Relaxed structures from a DFT study of an adlayer of RhCp on Rh(111)

They can include metastable forms and reference structures, such as a clean host or a free molecule. Learned potentials proposed many of the starting structures, and made any amorphous part.

A slab (C35H35Rh107), relaxed in rev-vdW-DF2 with the first 50 atoms held:
177
Lattice="13.4753 0 0 -6.7377 11.67 0 0 0 25" pbc="T T F"
Rh 0 1.556 6
Rh 2.695 1.556 6
Rh 5.39 1.556 6
Rh 8.085 1.556 6
Rh 10.78 1.556 6
Rh -1.347 3.89 6
Rh 1.348 3.89 6
Rh 4.043 3.89 6
Rh 6.738 3.89 6
Rh 9.433 3.89 6
Rh -2.695 6.224 6
Rh 0 6.224 6
Rh 2.695 6.224 6
Rh 5.39 6.224 6
Rh 8.085 6.224 6
Rh -4.043 8.558 6
Rh -1.347 8.558 6
Rh 1.348 8.558 6
Rh 4.043 8.558 6
Rh 6.738 8.558 6
Rh -5.39 10.892 6
Rh -2.695 10.892 6
Rh 0 10.892 6
Rh 2.695 10.892 6
Rh 5.39 10.892 6
Rh 1.348 0.778 8.2
Rh 4.043 0.778 8.2
Rh 6.738 0.778 8.2
Rh 9.433 0.778 8.2
Rh 12.128 0.778 8.2
Rh 0 3.112 8.2
Rh 2.695 3.112 8.2
Rh 5.39 3.112 8.2
Rh 8.085 3.112 8.2
Rh 10.78 3.112 8.2
Rh -1.347 5.446 8.2
Rh 1.348 5.446 8.2
Rh 4.043 5.446 8.2
Rh 6.738 5.446 8.2
Rh 9.433 5.446 8.2
Rh -2.695 7.78 8.2
Rh 0 7.78 8.2
Rh 2.695 7.78 8.2
Rh 5.39 7.78 8.2
Rh 8.085 7.78 8.2
Rh -4.043 10.114 8.2
Rh -1.347 10.114 8.2
Rh 1.348 10.114 8.2
Rh 4.043 10.114 8.2
Rh 6.738 10.114 8.2
Rh 1.35 2.341 10.345
Rh -4.031 11.664 10.338
Rh 5.406 0.008 10.391
Rh 8.096 0.002 10.374
Rh 10.779 0.007 10.363
Rh 4.044 2.336 10.356
Rh 6.73 2.343 10.391
Rh 9.424 2.346 10.37
Rh 12.12 2.338 10.358
Rh 0.001 4.668 10.371
Rh 2.7 4.68 10.391
Rh 5.39 4.661 10.38
Rh 8.085 4.675 10.375
Rh 10.765 4.668 10.364
Rh -4.035 6.993 10.365
Rh -1.353 6.999 10.366
Rh 1.346 7.013 10.375
Rh 4.047 6.999 10.375
Rh 6.744 6.989 10.367
Rh -2.692 9.341 10.367
Rh -0.001 9.337 10.374
Rh 2.697 9.336 10.401
Rh 5.383 9.324 10.364
Rh 8.087 9.323 10.361
Rh 6.726 11.658 10.356
Rh -0.004 1.546 12.495
Rh 2.626 1.515 12.508
Rh 8.078 1.556 12.53
Rh 10.764 1.554 12.518
Rh -1.347 3.895 12.519
Rh 1.338 3.875 12.527
Rh -0.001 6.232 12.524
Rh 5.386 6.226 12.526
Rh -4.049 8.562 12.53
Rh -1.332 8.553 12.523
Rh 6.731 8.55 12.518
Rh -5.388 10.885 12.499
Rh -2.702 10.902 12.513
Rh 5.385 10.888 12.53
Rh 5.348 1.577 12.607
Rh 4.021 3.87 12.588
Rh 6.754 3.902 12.558
Rh 9.415 3.88 12.638
Rh -2.659 6.211 12.612
Rh 2.697 6.234 12.559
Rh 8.101 6.272 12.625
Rh 4.044 8.533 12.639
Rh 0.008 10.893 12.555
Rh 2.735 10.91 12.632
Rh 1.328 8.584 12.65
H 12.034 1.857 14.655
Rh 3.563 2.195 14.671
H 5.153 5.103 14.722
H -2.119 9.531 14.67
Rh 10.761 4.55 14.777
H 2.574 4.845 14.838
Rh 8.107 4.889 14.802
Rh -3.779 7.061 14.78
Rh 2.535 7.845 14.82
Rh 4.213 9.943 14.814
Rh 1.529 10.318 14.825
H 6.847 11.373 14.782
H 5.675 0.165 14.867
H 8.001 1.551 14.974
H 0.18 6.141 15.002
H 6.85 8.676 14.981
H 0.211 3.904 15.131
H 6.148 2.684 15.193
C 11.837 2.682 15.345
H -4.716 9.907 15.276
C 5.986 4.893 15.396
C -2.709 8.92 15.358
C 6.205 10.789 15.443
C 2.35 5.716 15.455
C 6.21 9.358 15.546
C -0.197 11.569 15.474
C 7.758 0.656 15.552
C -0.748 3.766 15.624
C 1.082 6.378 15.571
C 6.516 3.589 15.666
C -4.087 9.128 15.696
H 1.197 0.967 15.874
H 9.808 2.199 16.143
H -1.238 7.393 16.06
C -2.232 7.811 16.118
C 2.146 1.403 16.165
C 10.673 2.845 16.153
C 6.702 5.831 16.195
H 6.566 6.902 16.189
H -3.17 11.328 16.169
C 3.391 0.718 16.319
C 3.253 6.343 16.367
C -0.106 10.493 16.411
C 5.243 11.296 16.369
C 8.595 0.032 16.526
C 2.364 2.776 16.494
H 1.608 3.551 16.526
H 4.282 6.053 16.537
C 5.251 8.995 16.54
H 11.776 0.673 16.562
C -1.344 4.582 16.626
C 1.211 7.398 16.561
H -0.887 9.773 16.626
C 7.516 3.713 16.671
C -4.447 8.178 16.691
H 9.577 0.365 16.834
C 4.363 1.675 16.756
C 3.732 2.938 16.863
C 10.857 4.019 16.947
C -3.309 7.354 16.944
H 5.039 7.994 16.885
H 0.429 8.062 16.904
H 5.4 1.46 16.99
C 7.649 5.101 16.981
C 2.552 7.382 17.042
C 4.651 10.189 17.037
C 1.163 10.569 17.049
H 8.066 2.899 17.131
H -0.899 5.458 17.088
H 4.202 3.862 17.184
H 8.065 8.112 17.188
H 10.167 4.386 17.7
H 8.317 5.532 17.72
H -3.246 6.553 17.672
H 2.958 8.032 17.813
H 1.529 9.903 17.825
H 3.901 10.244 17.822

A slab (C35H35Rh107), relaxed in rev-vdW-DF2 with the first 50 atoms held:
177
Lattice="13.4753 0 0 -6.7377 11.67 0 0 0 25" pbc="T T F"
Rh 0 1.556 6
Rh 2.695 1.556 6
Rh 5.39 1.556 6
Rh 8.085 1.556 6
Rh 10.78 1.556 6
Rh -1.347 3.89 6
Rh 1.348 3.89 6
Rh 4.043 3.89 6
Rh 6.738 3.89 6
Rh 9.433 3.89 6
Rh -2.695 6.224 6
Rh 0 6.224 6
Rh 2.695 6.224 6
Rh 5.39 6.224 6
Rh 8.085 6.224 6
Rh -4.043 8.558 6
Rh -1.347 8.558 6
Rh 1.348 8.558 6
Rh 4.043 8.558 6
Rh 6.738 8.558 6
Rh -5.39 10.892 6
Rh -2.695 10.892 6
Rh 0 10.892 6
Rh 2.695 10.892 6
Rh 5.39 10.892 6
Rh 1.348 0.778 8.2
Rh 4.043 0.778 8.2
Rh 6.738 0.778 8.2
Rh 9.433 0.778 8.2
Rh 12.128 0.778 8.2
Rh 0 3.112 8.2
Rh 2.695 3.112 8.2
Rh 5.39 3.112 8.2
Rh 8.085 3.112 8.2
Rh 10.78 3.112 8.2
Rh -1.347 5.446 8.2
Rh 1.348 5.446 8.2
Rh 4.043 5.446 8.2
Rh 6.738 5.446 8.2
Rh 9.433 5.446 8.2
Rh -2.695 7.78 8.2
Rh 0 7.78 8.2
Rh 2.695 7.78 8.2
Rh 5.39 7.78 8.2
Rh 8.085 7.78 8.2
Rh -4.043 10.114 8.2
Rh -1.347 10.114 8.2
Rh 1.348 10.114 8.2
Rh 4.043 10.114 8.2
Rh 6.738 10.114 8.2
Rh 1.355 2.326 10.343
Rh 12.115 2.33 10.336
Rh 5.39 0.003 10.371
Rh 4.038 2.33 10.373
Rh 6.738 2.343 10.367
Rh 9.431 2.337 10.368
Rh 0.002 4.682 10.353
Rh 2.709 4.671 10.361
Rh 5.402 4.666 10.375
Rh 8.079 4.682 10.374
Rh 10.771 4.672 10.36
Rh -1.357 7 10.36
Rh 1.355 7.009 10.358
Rh 4.058 7.001 10.368
Rh 6.733 7 10.387
Rh 9.415 7.004 10.374
Rh -2.695 9.327 10.368
Rh 0 9.333 10.392
Rh 2.7 9.331 10.37
Rh 5.398 9.343 10.388
Rh 8.071 9.334 10.386
Rh -4.042 11.655 10.389
Rh 1.339 11.669 10.369
Rh 4.034 11.659 10.383
Rh 6.736 11.668 10.355
Rh 5.401 1.548 12.524
Rh -0.002 1.641 12.497
Rh 2.68 1.552 12.53
Rh 8.074 1.556 12.521
Rh 10.787 1.57 12.511
Rh -1.341 3.9 12.499
Rh 1.351 3.894 12.497
Rh 4.041 3.89 12.546
Rh 9.432 3.89 12.543
Rh -2.702 6.23 12.522
Rh -0.002 6.228 12.514
Rh 2.705 6.237 12.515
Rh -4.043 8.559 12.53
Rh 4.045 8.563 12.524
Rh -2.687 10.888 12.539
Rh 2.692 10.881 12.535
Rh 6.777 3.867 12.628
Rh 5.357 6.181 12.637
Rh -1.345 8.515 12.618
Rh 6.734 8.539 12.581
Rh 1.371 8.561 12.624
Rh -5.411 10.914 12.59
Rh -0.026 10.895 12.636
Rh 5.409 10.934 12.602
Rh 8.084 6.247 12.661
Rh 0.113 0.512 14.662
H 9.298 1.183 14.675
H 1.804 5.211 14.673
H -4.405 9.599 14.716
H 2.911 2.864 14.802
H 10.861 3.332 14.848
Rh 5.502 4.372 14.811
Rh 8.201 4.773 14.818
Rh 6.514 6.851 14.839
Rh 0.184 7.718 14.782
Rh -1.43 9.878 14.798
Rh 1.237 10.189 14.787
H 6.52 9.826 14.857
H 5.241 1.465 14.952
H -2.66 6.039 15.004
H 4.138 8.525 15.001
H 3.264 0.377 15.182
H -0.807 4.902 15.24
H 4.169 10.775 15.169
C 9.076 0.36 15.36
C 3.764 3.108 15.438
C 1.222 5.827 15.364
C -3.573 9.835 15.384
C 4.989 2.363 15.524
C 10.191 3.922 15.478
C 6.305 8.948 15.47
C 10.182 5.354 15.572
C 5.035 8.289 15.579
C 3.201 10.923 15.641
C -0.159 5.647 15.688
C -3.082 11.152 15.653
H 0.038 3.176 15.831
H 7.047 0.879 16.144
C 0.024 2.138 16.143
C 1.713 6.925 16.131
H 2.716 7.323 16.084
C 7.903 0.22 16.16
H 11.313 1.61 16.185
H -2.946 7.844 16.178
C -2.83 8.918 16.182
C 12.346 1.313 16.32
C 9.21 3.419 16.384
C 3.835 4.183 16.377
C 7.2 8.334 16.4
C 1.174 1.348 16.455
H 2.199 1.7 16.469
C 5.808 2.993 16.511
H 8.994 2.374 16.576
H 3.044 4.896 16.581
C 9.215 5.72 16.556
C 5.16 7.268 16.567
H 8.224 8.637 16.583
C 2.582 10.125 16.645
C -0.51 6.597 16.686
C -2.073 11.056 16.654
C 0.732 0.047 16.844
C 12.795 0.026 16.763
H 6.787 2.668 16.835
H 4.379 6.599 16.901
H 9.002 6.723 16.895
C 5.096 4.116 17.029
C 8.603 4.527 17.039
C 0.641 7.398 16.952
C -1.903 9.674 16.97
C 1.32 10.715 16.959
H 5.422 10.851 17.01
H 5.193 0.217 17.112
C 6.499 7.291 17.063
H 3.006 9.238 17.107
H -1.475 6.678 17.177
H -5.368 10.895 17.154
H 0.711 8.193 17.687
H -1.228 9.263 17.713
H 0.616 10.365 17.706
H 7.838 4.471 17.809
H 5.446 4.781 17.814
H 6.898 6.641 17.837

A slab (C35H35Rh107), relaxed in rev-vdW-DF2 with the first 50 atoms held:
177
Lattice="13.4753 0 0 -6.7377 11.67 0 0 0 25" pbc="T T F"
Rh 0 1.556 6
Rh 2.695 1.556 6
Rh 5.39 1.556 6
Rh 8.085 1.556 6
Rh 10.78 1.556 6
Rh -1.347 3.89 6
Rh 1.348 3.89 6
Rh 4.043 3.89 6
Rh 6.738 3.89 6
Rh 9.433 3.89 6
Rh -2.695 6.224 6
Rh 0 6.224 6
Rh 2.695 6.224 6
Rh 5.39 6.224 6
Rh 8.085 6.224 6
Rh -4.043 8.558 6
Rh -1.347 8.558 6
Rh 1.348 8.558 6
Rh 4.043 8.558 6
Rh 6.738 8.558 6
Rh -5.39 10.892 6
Rh -2.695 10.892 6
Rh 0 10.892 6
Rh 2.695 10.892 6
Rh 5.39 10.892 6
Rh 1.348 0.778 8.2
Rh 4.043 0.778 8.2
Rh 6.738 0.778 8.2
Rh 9.433 0.778 8.2
Rh 12.128 0.778 8.2
Rh 0 3.112 8.2
Rh 2.695 3.112 8.2
Rh 5.39 3.112 8.2
Rh 8.085 3.112 8.2
Rh 10.78 3.112 8.2
Rh -1.347 5.446 8.2
Rh 1.348 5.446 8.2
Rh 4.043 5.446 8.2
Rh 6.738 5.446 8.2
Rh 9.433 5.446 8.2
Rh -2.695 7.78 8.2
Rh 0 7.78 8.2
Rh 2.695 7.78 8.2
Rh 5.39 7.78 8.2
Rh 8.085 7.78 8.2
Rh -4.043 10.114 8.2
Rh -1.347 10.114 8.2
Rh 1.348 10.114 8.2
Rh 4.043 10.114 8.2
Rh 6.738 10.114 8.2
Rh 1.359 2.327 10.335
Rh -0.001 4.678 10.342
Rh 5.384 0.007 10.382
Rh 8.086 0.002 10.398
Rh 4.046 2.34 10.408
Rh 6.746 2.332 10.37
Rh 9.431 2.341 10.36
Rh 12.121 2.32 10.355
Rh 2.696 4.671 10.357
Rh 5.384 4.677 10.388
Rh 8.076 4.679 10.371
Rh 10.771 4.671 10.357
Rh -1.348 7.004 10.373
Rh 1.351 7.015 10.393
Rh 4.042 6.996 10.381
Rh 6.737 7.006 10.373
Rh 9.423 7.004 10.369
Rh -5.375 9.336 10.384
Rh -2.696 9.341 10.365
Rh 2.701 9.333 10.373
Rh 5.404 9.33 10.364
Rh -0.002 9.354 10.375
Rh -6.723 11.65 10.371
Rh -4.037 11.665 10.373
Rh 4.038 11.659 10.363
Rh -0.026 1.566 12.489
Rh 2.709 1.596 12.517
Rh 10.772 1.557 12.527
Rh -1.361 3.884 12.501
Rh 1.276 3.859 12.491
Rh 6.724 3.884 12.535
Rh 9.422 3.887 12.519
Rh -2.7 6.209 12.545
Rh -0.015 6.207 12.528
Rh -1.342 8.555 12.519
Rh 4.029 8.558 12.525
Rh 5.379 10.885 12.518
Rh 5.418 1.564 12.55
Rh 8.133 1.571 12.627
Rh 4.009 3.926 12.617
Rh 2.668 6.205 12.6
Rh 5.389 6.233 12.575
Rh 8.038 6.198 12.629
Rh -3.987 8.489 12.554
Rh 1.351 8.567 12.558
Rh 6.733 8.591 12.585
Rh -2.69 10.857 12.592
Rh -0.01 10.925 12.63
Rh 2.694 10.868 12.634
Rh -5.385 10.97 12.693
H 2.185 1.264 14.45
C 2.208 0.142 14.553
Rh -5.263 9.277 14.641
C -3.212 11.113 14.617
H 12.366 1.821 14.718
Rh 2.198 4.471 14.669
H 4.441 0.041 14.77
Rh 9.637 0.594 14.816
Rh 6.962 1.099 14.846
Rh 9.331 6.818 14.775
Rh 6.613 7.263 14.816
Rh 1.164 10.226 14.819
H -1.605 5.201 14.903
H 1.263 7.207 14.897
H -1.148 8.437 14.853
H 4.389 2.669 14.963
H 9.485 3.931 15.017
H 6.71 4.041 14.958
H 3.945 6.08 15.02
H 4.153 8.781 14.986
H 5.442 10.812 14.974
C 11.692 1.3 15.401
C 5.27 2.405 15.548
C 6.501 3.14 15.544
C -2.46 5.513 15.506
C 0.981 8.083 15.482
C -0.298 8.73 15.476
C 4.854 11.546 15.531
C 9.756 4.828 15.578
C 4.663 6.668 15.594
C 4.769 8.101 15.58
C -3.445 10.014 15.581
C -5.356 11.271 15.646
H -0.082 3.045 15.82
H -2.694 9.292 15.87
H 0.453 0.058 15.977
C 0.795 3.598 16.133
C 10.798 1.897 16.34
H 0.035 5.707 16.282
H 2.368 2.007 16.355
C 2.089 3.055 16.402
C 0.856 5.006 16.37
C -2.514 6.624 16.405
C -0.267 9.787 16.441
C -4.605 10.298 16.376
C 5.382 1.355 16.511
C 7.382 2.514 16.482
H 10.687 2.96 16.521
C 8.934 5.52 16.521
C 5.615 6.159 16.531
C 5.81 8.467 16.495
C 1.793 8.742 16.451
H -1.707 7.317 16.621
C 3.895 11.274 16.553
H 8.381 2.845 16.733
H 2.806 8.462 16.718
H 6.127 9.475 16.74
H -1.087 10.447 16.692
H 4.595 0.657 16.787
C 2.937 4.127 16.827
H 5.767 5.114 16.781
H 7.942 5.218 16.827
C 2.179 5.322 16.813
H 3.637 10.295 16.931
C 10.135 0.85 17.039
C -3.799 6.644 17.01
C 1.034 9.797 17.032
C 6.687 1.409 17.072
H 3.975 4.026 17.126
H 2.536 6.306 17.092
C 6.33 7.264 17.07
H -4.859 9.865 17.345
H -4.135 7.37 17.747
H 7.073 0.751 17.846
H 9.411 0.978 17.839
H 7.122 7.216 17.812
H 1.377 10.469 17.813

A slab (C40H40Rh108), relaxed in rev-vdW-DF2 with the first 50 atoms held:
188
Lattice="13.4753 0 0 -6.7377 11.67 0 0 0 25" pbc="T T F"
Rh 0 1.556 6
Rh 2.695 1.556 6
Rh 5.39 1.556 6
Rh 8.085 1.556 6
Rh 10.78 1.556 6
Rh -1.347 3.89 6
Rh 1.348 3.89 6
Rh 4.043 3.89 6
Rh 6.738 3.89 6
Rh 9.433 3.89 6
Rh -2.695 6.224 6
Rh 0 6.224 6
Rh 2.695 6.224 6
Rh 5.39 6.224 6
Rh 8.085 6.224 6
Rh -4.043 8.558 6
Rh -1.347 8.558 6
Rh 1.348 8.558 6
Rh 4.043 8.558 6
Rh 6.738 8.558 6
Rh -5.39 10.892 6
Rh -2.695 10.892 6
Rh 0 10.892 6
Rh 2.695 10.892 6
Rh 5.39 10.892 6
Rh 1.348 0.778 8.2
Rh 4.043 0.778 8.2
Rh 6.738 0.778 8.2
Rh 9.433 0.778 8.2
Rh 12.128 0.778 8.2
Rh 0 3.112 8.2
Rh 2.695 3.112 8.2
Rh 5.39 3.112 8.2
Rh 8.085 3.112 8.2
Rh 10.78 3.112 8.2
Rh -1.347 5.446 8.2
Rh 1.348 5.446 8.2
Rh 4.043 5.446 8.2
Rh 6.738 5.446 8.2
Rh 9.433 5.446 8.2
Rh -2.695 7.78 8.2
Rh 0 7.78 8.2
Rh 2.695 7.78 8.2
Rh 5.39 7.78 8.2
Rh 8.085 7.78 8.2
Rh -4.043 10.114 8.2
Rh -1.347 10.114 8.2
Rh 1.348 10.114 8.2
Rh 4.043 10.114 8.2
Rh 6.738 10.114 8.2
Rh 0.001 0.003 10.35
Rh 2.701 0.009 10.367
Rh -1.345 2.345 10.353
Rh 1.355 2.343 10.372
Rh 4.051 2.333 10.368
Rh 6.743 2.336 10.369
Rh 9.418 2.322 10.363
Rh 0.012 4.675 10.381
Rh 2.696 4.671 10.383
Rh 5.383 4.651 10.401
Rh 8.075 4.665 10.375
Rh 10.778 4.664 10.357
Rh -1.342 7.008 10.38
Rh 1.347 7.012 10.36
Rh 4.043 6.997 10.393
Rh 6.72 6.994 10.369
Rh 9.421 7.01 10.356
Rh -5.383 9.342 10.357
Rh -2.688 9.333 10.373
Rh -0.006 9.338 10.377
Rh 2.694 9.344 10.376
Rh 5.384 9.322 10.368
Rh -1.346 11.662 10.361
Rh 1.338 11.669 10.41
Rh 4.031 11.666 10.353
Rh -0.022 1.565 12.509
Rh 10.777 1.564 12.515
Rh -1.363 3.886 12.515
Rh 9.424 3.881 12.537
Rh -2.776 6.195 12.494
Rh 2.672 6.242 12.533
Rh 8.051 6.21 12.547
Rh -4.067 8.533 12.51
Rh 1.403 8.597 12.514
Rh -5.427 10.899 12.509
Rh -2.729 10.857 12.543
Rh 5.383 10.886 12.49
Rh 5.415 1.546 12.578
Rh 8.096 1.545 12.643
Rh 2.67 1.574 12.588
Rh 1.335 3.883 12.618
Rh 4.046 3.886 12.569
Rh 6.738 3.861 12.588
Rh -0.053 6.228 12.613
Rh 5.372 6.234 12.64
Rh 6.715 8.537 12.568
Rh -0.001 10.85 12.568
Rh 2.707 10.903 12.604
Rh -1.378 8.553 12.726
Rh 4.07 8.551 12.652
H 1.164 5.156 14.647
Rh 0.452 7.844 14.608
H 6.699 10.37 14.616
Rh -1.393 11.505 14.617
H 12.447 0.964 14.691
Rh 4.059 2.251 14.701
C 1.568 4.121 14.705
Rh -1.741 6.751 14.746
Rh -4.012 11.664 14.717
Rh 9.575 1.067 14.758
Rh 5.626 7.735 14.769
H -4.576 8.808 14.771
Rh 6.777 1.965 14.925
H 8.257 4.136 14.971
H 10.613 4.12 15.07
H 3.646 4.87 15.072
H 4.347 10.303 15.092
C 2.958 4.035 15.228
H 8.886 6.196 15.214
C -5.893 10.586 15.217
C -4.745 9.731 15.33
C 11.627 0.81 15.394
H -0.277 3.083 15.423
H 5.656 4.284 15.423
H 2.628 6.713 15.358
H 1.011 10.876 15.521
C 0.781 3.27 15.585
C -2.704 5.037 15.637
C 4.17 11.249 15.603
C 9.845 6.125 15.72
H 2.091 9.263 15.733
C 7.781 3.813 15.899
C 6.343 3.769 16.1
C 1.905 7.067 16.096
C 0.177 11.264 16.097
C -5.751 11.629 16.176
H 0.272 0.748 16.348
C 11.12 1.776 16.317
C 1.65 8.468 16.342
H -1.069 9.447 16.346
H 11.466 2.794 16.445
C 2.932 3.201 16.395
C -1.555 5.374 16.437
H 7.07 5.77 16.406
C -3.927 10.242 16.377
C 6.438 6.636 16.519
C 1.564 2.79 16.6
H -0.66 4.777 16.587
C 5.017 6.678 16.643
C -3.05 7.12 16.559
C 6.928 7.96 16.634
C -0.933 10.507 16.569
H 4.34 5.833 16.671
H 7.971 8.226 16.659
H -3.005 9.804 16.708
C 3.25 11.474 16.677
C 6.936 0.856 16.825
C 4.648 8.044 16.808
C 5.827 8.835 16.806
H -3.513 8.049 16.852
C -4.532 11.431 16.882
C -1.774 6.668 16.995
H 3.649 8.419 16.977
H 5.869 9.909 16.955
C 10.126 1.145 17.107
H 7.852 1.379 17.076
H 2.581 10.742 17.116
H 3.673 3.185 17.19
C 8.392 3.809 17.177
C 1.585 6.368 17.303
H 9.457 3.879 17.377
H 1.223 2.211 17.457
C 6.146 3.739 17.533
H 1.677 5.295 17.455
H -1.074 7.213 17.622
H 2.613 0.397 17.662
C 1.195 8.594 17.686
C -1.474 11.214 17.718
C 5.9 0.745 17.846
H 9.58 1.614 17.92
H 5.19 3.748 18.049
C 7.384 3.761 18.165
H 0.889 9.514 18.182
C 1.18 7.306 18.263
H -2.256 10.845 18.38
H 5.706 1.491 18.61
H 7.55 3.745 19.242
H 0.868 7.076 19.282

A slab (C40H40Rh108), relaxed in rev-vdW-DF2 with the first 50 atoms held:
188
Lattice="13.4753 0 0 -6.7377 11.67 0 0 0 25" pbc="T T F"
Rh 0 1.556 6
Rh 2.695 1.556 6
Rh 5.39 1.556 6
Rh 8.085 1.556 6
Rh 10.78 1.556 6
Rh -1.347 3.89 6
Rh 1.348 3.89 6
Rh 4.043 3.89 6
Rh 6.738 3.89 6
Rh 9.433 3.89 6
Rh -2.695 6.224 6
Rh 0 6.224 6
Rh 2.695 6.224 6
Rh 5.39 6.224 6
Rh 8.085 6.224 6
Rh -4.043 8.558 6
Rh -1.347 8.558 6
Rh 1.348 8.558 6
Rh 4.043 8.558 6
Rh 6.738 8.558 6
Rh -5.39 10.892 6
Rh -2.695 10.892 6
Rh 0 10.892 6
Rh 2.695 10.892 6
Rh 5.39 10.892 6
Rh 1.348 0.778 8.2
Rh 4.043 0.778 8.2
Rh 6.738 0.778 8.2
Rh 9.433 0.778 8.2
Rh 12.128 0.778 8.2
Rh 0 3.112 8.2
Rh 2.695 3.112 8.2
Rh 5.39 3.112 8.2
Rh 8.085 3.112 8.2
Rh 10.78 3.112 8.2
Rh -1.347 5.446 8.2
Rh 1.348 5.446 8.2
Rh 4.043 5.446 8.2
Rh 6.738 5.446 8.2
Rh 9.433 5.446 8.2
Rh -2.695 7.78 8.2
Rh 0 7.78 8.2
Rh 2.695 7.78 8.2
Rh 5.39 7.78 8.2
Rh 8.085 7.78 8.2
Rh -4.043 10.114 8.2
Rh -1.347 10.114 8.2
Rh 1.348 10.114 8.2
Rh 4.043 10.114 8.2
Rh 6.738 10.114 8.2
Rh 4.046 11.663 10.35
Rh 8.073 -0.001 10.383
Rh -1.351 2.342 10.354
Rh 1.354 2.334 10.355
Rh 4.044 2.331 10.368
Rh 6.728 2.331 10.375
Rh 9.417 2.33 10.373
Rh 0.003 4.671 10.364
Rh 2.698 4.662 10.371
Rh 5.39 4.663 10.387
Rh 8.066 4.679 10.392
Rh 10.771 4.673 10.366
Rh -1.342 7.008 10.371
Rh 1.349 7.006 10.35
Rh 4.053 6.99 10.375
Rh 6.74 7.006 10.378
Rh 9.424 7.011 10.41
Rh -5.39 9.339 10.38
Rh -2.692 9.339 10.38
Rh -0.012 9.325 10.374
Rh 2.696 9.327 10.357
Rh 5.388 9.314 10.359
Rh -6.732 11.661 10.367
Rh -4.035 11.664 10.394
Rh -1.353 11.662 10.391
Rh -0.096 1.579 12.524
Rh 2.709 1.561 12.526
Rh 10.75 1.569 12.513
Rh -1.363 3.896 12.522
Rh 1.33 3.861 12.538
Rh 9.427 3.905 12.512
Rh 2.714 6.189 12.524
Rh -4.013 8.534 12.537
Rh 1.342 8.567 12.533
Rh 4.044 8.562 12.516
Rh 2.69 10.889 12.515
Rh 5.377 10.871 12.535
Rh 5.381 1.547 12.634
Rh 8.066 1.547 12.594
Rh 4.047 3.889 12.567
Rh 6.728 3.873 12.577
Rh -2.68 6.222 12.564
Rh 0.051 6.172 12.6
Rh 5.408 6.23 12.62
Rh 8.063 6.25 12.64
Rh -1.305 8.525 12.624
Rh 6.706 8.577 12.577
Rh 0.066 10.841 12.554
Rh -5.419 10.967 12.63
Rh -2.691 10.854 12.66
H -3.683 8.807 14.406
C -3.735 9.949 14.37
Rh 1.482 7.161 14.644
Rh 12.2 0.595 14.661
Rh 1.256 1.486 14.659
Rh -1.148 6.84 14.717
H 4.074 8.579 14.684
H 7.569 9.84 14.713
C -5.053 10.519 14.685
Rh -0.962 11.43 14.732
Rh 3.875 1.668 14.835
H 9.664 1.95 14.763
Rh 6.668 2.175 14.836
H 6.868 5.114 14.802
Rh 6.691 7.341 14.789
H 2.797 10.965 14.788
H 1.039 4.084 15.027
H -1.957 4.137 15.121
H 4.133 5.935 15.109
H 9.538 6.009 15.088
H 9.163 3.77 15.165
C 3.351 8.013 15.286
C -2.754 10.533 15.323
C 10.312 1.325 15.364
H 3.557 4.111 15.4
C 3.499 11.564 15.378
C 7.006 4.246 15.45
C 1.525 3.309 15.638
C -3.002 6.069 15.643
C 3.41 6.606 15.568
C 8.227 3.542 15.669
C -1.958 5.076 15.676
C -4.894 11.51 15.753
C 2.976 3.319 15.87
H -2.253 9.757 15.909
C -3.452 11.642 16.026
C 2.324 8.573 16.107
H -0.099 9.729 16.081
H -4.641 8.586 16.203
H 2.028 9.608 16.161
C 6.02 3.678 16.308
H 6.522 9.866 16.342
C 4.44 11.09 16.328
C 11.267 1.73 16.355
H 5.021 4.061 16.43
C 7.898 8.113 16.448
C -0.91 5.559 16.524
C -2.573 7.156 16.462
C 6.66 8.811 16.532
H 11.477 2.754 16.645
C 2.469 6.319 16.604
H 4.581 10.054 16.596
H -5.588 11.491 16.601
C 7.991 2.537 16.651
H -3.106 8.063 16.699
C -0.25 10.61 16.736
C 0.935 2.681 16.787
H 0.004 5.032 16.768
H 1.833 11.473 16.782
C 11.823 0.548 16.922
H 8.406 5.978 16.948
C 7.665 6.762 16.851
C 1.805 7.531 16.927
H 3.617 0.208 17.039
H -0.124 2.631 16.993
C 6.617 2.597 17.027
C -1.299 6.85 16.995
C 5.679 7.902 17.001
H 8.717 1.851 17.064
H 2.304 5.355 17.076
C 3.178 2.808 17.213
C 6.295 6.643 17.185
H 4.647 8.126 17.244
C 0.928 11.238 17.326
H 5.798 5.75 17.547
H 12.583 0.504 17.699
H 6.143 1.929 17.743
C 1.955 2.399 17.733
H 4.125 2.715 17.735
H -0.772 7.498 17.685
H 1.071 7.672 17.711
H -2.161 10.001 17.848
C -1.183 10.476 17.866
H 1.811 1.895 18.689
C 0.709 11.496 18.655
C -0.612 11.016 18.992
H 8.139 0.315 19.341
H -1.069 11.059 19.98
